Relaxed structures: P-1 HfZrO4(001) [baddeleyite (001)] on Pbca HfO2(010)

1 cell of HfZrO4(001) on 1 of HfO2(010), with [100] along [100]; the film is strained by +0.4% and −1.6% in the plane and +0.3% along its normal. The learned potential PET-MAD placed the film on the substrate, for up to three pairs of terminations. DFT then relaxed up to 6 Å on each side of the interface, with the rest of the substrate held and the rest of the film rigid, and the same atoms of each slab alone.

The strained slab of P-1 HfZrO4(001) [baddeleyite (001)] alone (8 Hf, 32 O and 8 Zr atoms), relaxed in r2SCAN+rVV10:
48
Lattice="5.037 0 0 0 5.2138 0 0 0 33.6" pbc="T T F"
O 4.869 4.618 6.529
O 2.115 2.101 6.894
Hf 3.669 3.348 7.471
Zr 0.95 0.673 7.681
O 2.451 4.664 8.205
O 4.42 1.79 8.62
O 4.813 4.299 9.112
O 1.666 1.401 9.682
Zr 3.351 0.272 10.044
Hf 0.532 2.884 10.433
O 2.189 3.996 10.781
O 4.007 1.792 11.391
O 4.498 4.459 11.688
O 1.257 2.257 12.387
Hf 2.976 3.319 12.658
Zr 0.105 0.72 13.079
O 1.837 4.867 13.339
O 3.578 1.849 14.074
O 4.105 4.348 14.29
O 0.807 1.327 15.024
Zr 2.538 0.26 15.283
Hf 4.705 2.872 15.704
O 1.389 3.933 15.97
O 3.159 1.751 16.694
O 3.672 4.427 16.908
O 0.409 2.246 17.626
Hf 2.127 3.308 17.897
Zr 4.294 0.708 18.318
O 0.988 4.855 18.578
O 2.729 1.838 19.312
O 3.257 4.337 19.528
O 4.995 1.315 20.262
Zr 1.689 0.249 20.522
Hf 3.856 2.861 20.943
O 0.54 3.922 21.208
O 2.337 1.721 21.909
O 2.82 4.388 22.214
O 4.65 2.176 22.809
Hf 1.27 3.294 23.173
Zr 3.488 0.695 23.555
O 0.121 4.763 23.936
O 2.023 1.869 24.481
O 2.402 4.381 24.988
O 4.393 1.524 25.389
Zr 0.847 0.293 25.928
Hf 3.178 2.844 26.133
O 4.702 4.095 26.735
O 1.966 1.572 27.071

The interface (24 Hf, 64 O and 8 Zr atoms), relaxed in r2SCAN+rVV10:
96
Lattice="5.037 0 0 0 5.2138 0 0 0 53.76" pbc="T T F"
O 2.057 3.417 6.69
O 4.573 4.408 6.693
Hf 3.691 2.945 7.698
Hf 1.172 4.876 7.697
O 2.486 1.197 8.506
O 5.004 1.41 8.506
O 0.038 3.901 9.119
O 2.557 3.921 9.118
Hf 3.79 0.232 9.954
Hf 1.271 2.375 9.954
O 0.634 0.657 10.896
O 3.152 1.951 10.898
O 0.655 3.249 11.712
O 3.173 4.573 11.712
Hf 3.807 2.79 12.653
Hf 1.288 5.031 12.653
O 5.025 1.242 13.567
O 2.506 1.365 13.567
O 2.531 3.849 14.036
O 0.012 3.972 14.036
Hf 3.749 0.183 14.95
Hf 1.23 2.424 14.95
O 1.856 0.645 15.884
O 4.375 1.962 15.884
O 1.856 3.252 16.703
O 4.375 4.569 16.703
Hf 3.749 2.79 17.637
Hf 1.23 5.031 17.637
O 2.531 1.242 18.551
O 0.012 1.365 18.551
O 5.025 3.849 19.02
O 2.506 3.972 19.02
Hf 3.807 0.183 19.934
Hf 1.288 2.424 19.934
O 0.669 0.638 20.853
O 3.168 1.953 20.891
O 0.651 3.242 21.702
O 3.188 4.557 21.674
Hf 3.804 2.783 22.638
Hf 1.29 5.017 22.61
O 5.024 1.22 23.5
O 2.514 1.319 23.567
O 2.524 3.839 23.968
O 0.03 3.997 24.064
Hf 1.222 2.375 24.892
Hf 3.736 0.18 24.951
O 4.354 2.079 25.733
O 1.875 0.637 25.954
O 2.092 3.184 26.538
O 4.258 5.194 26.959
Zr 1.109 4.618 27.558
Hf 3.466 1.954 27.652
O 5.032 3.018 28.224
O 1.936 0.848 28.743
O 2.367 3.464 29.063
O 4.302 1.073 29.565
Hf 0.875 2.295 30.022
Zr 3.09 4.906 30.42
O 4.739 3.76 30.77
O 1.515 0.8 31.401
O 2.018 3.302 31.663
O 3.788 0.308 32.39
Zr 0.482 4.456 32.65
Hf 2.648 1.854 33.07
O 4.369 2.915 33.336
O 1.103 0.732 34.06
O 1.616 3.408 34.274
O 3.389 1.227 34.992
Hf 0.071 2.29 35.263
Zr 2.238 4.904 35.684
O 3.969 3.837 35.944
O 0.673 0.819 36.678
O 1.2 3.319 36.894
O 2.939 0.297 37.628
Zr 4.67 4.444 37.888
Hf 1.8 1.843 38.309
O 3.521 2.904 38.575
O 0.254 0.721 39.299
O 0.767 3.397 39.513
O 2.541 1.216 40.23
Hf 4.259 2.278 40.501
Zr 1.389 4.893 40.923
O 3.12 3.826 41.182
O 4.891 0.83 41.898
O 0.348 3.326 42.196
O 2.15 0.353 42.809
Zr 3.815 4.438 43.163
Hf 0.98 1.829 43.544
O 2.669 2.949 43.907
O 4.554 0.676 44.475
O 4.968 3.34 44.96
O 1.886 1.018 45.376
Hf 3.41 2.216 45.86
Zr 0.698 4.889 46.145
O 2.272 3.642 46.695
O 4.519 0.985 47.051

The strained slab of P-1 HfZrO4(001) [baddeleyite (001)] alone (8 Hf, 32 O and 8 Zr atoms), relaxed in r2SCAN+rVV10:
48
Lattice="5.037 0 0 0 5.2138 0 0 0 33.6" pbc="T T F"
O 2.374 3.134 6.54
O 4.599 0.473 6.918
Zr 1.161 4.443 7.44
Hf 3.478 1.91 7.734
O 5.002 3.108 8.207
O 1.913 0.792 8.633
O 2.328 3.459 9.111
O 4.208 1.194 9.697
Hf 0.869 2.299 10.043
Zr 3.072 4.902 10.427
O 4.74 3.782 10.771
O 1.498 0.799 11.393
O 1.998 3.296 11.687
O 3.767 0.299 12.405
Zr 0.461 4.446 12.665
Hf 2.628 1.845 13.086
O 4.348 2.905 13.352
O 1.082 0.723 14.076
O 1.595 3.399 14.289
O 3.369 1.218 15.007
Hf 0.05 2.28 15.278
Zr 2.217 4.894 15.7
O 3.948 3.828 15.96
O 0.652 0.81 16.694
O 1.179 3.309 16.91
O 2.918 0.288 17.644
Zr 4.649 4.435 17.904
Hf 1.779 1.833 18.324
O 3.5 2.894 18.59
O 0.234 0.711 19.314
O 0.746 3.388 19.528
O 2.52 1.206 20.246
Hf 4.239 2.269 20.517
Zr 1.368 4.883 20.938
O 3.099 3.816 21.198
O 4.87 0.821 21.913
O 0.327 3.317 22.212
O 2.129 0.343 22.824
Zr 3.795 4.429 23.179
Hf 0.959 1.819 23.56
O 2.648 2.939 23.922
O 4.533 0.666 24.49
O 4.947 3.33 24.975
O 1.865 1.009 25.392
Hf 3.389 2.207 25.876
Zr 0.677 4.88 26.161
O 2.251 3.633 26.71
O 4.498 0.976 27.066
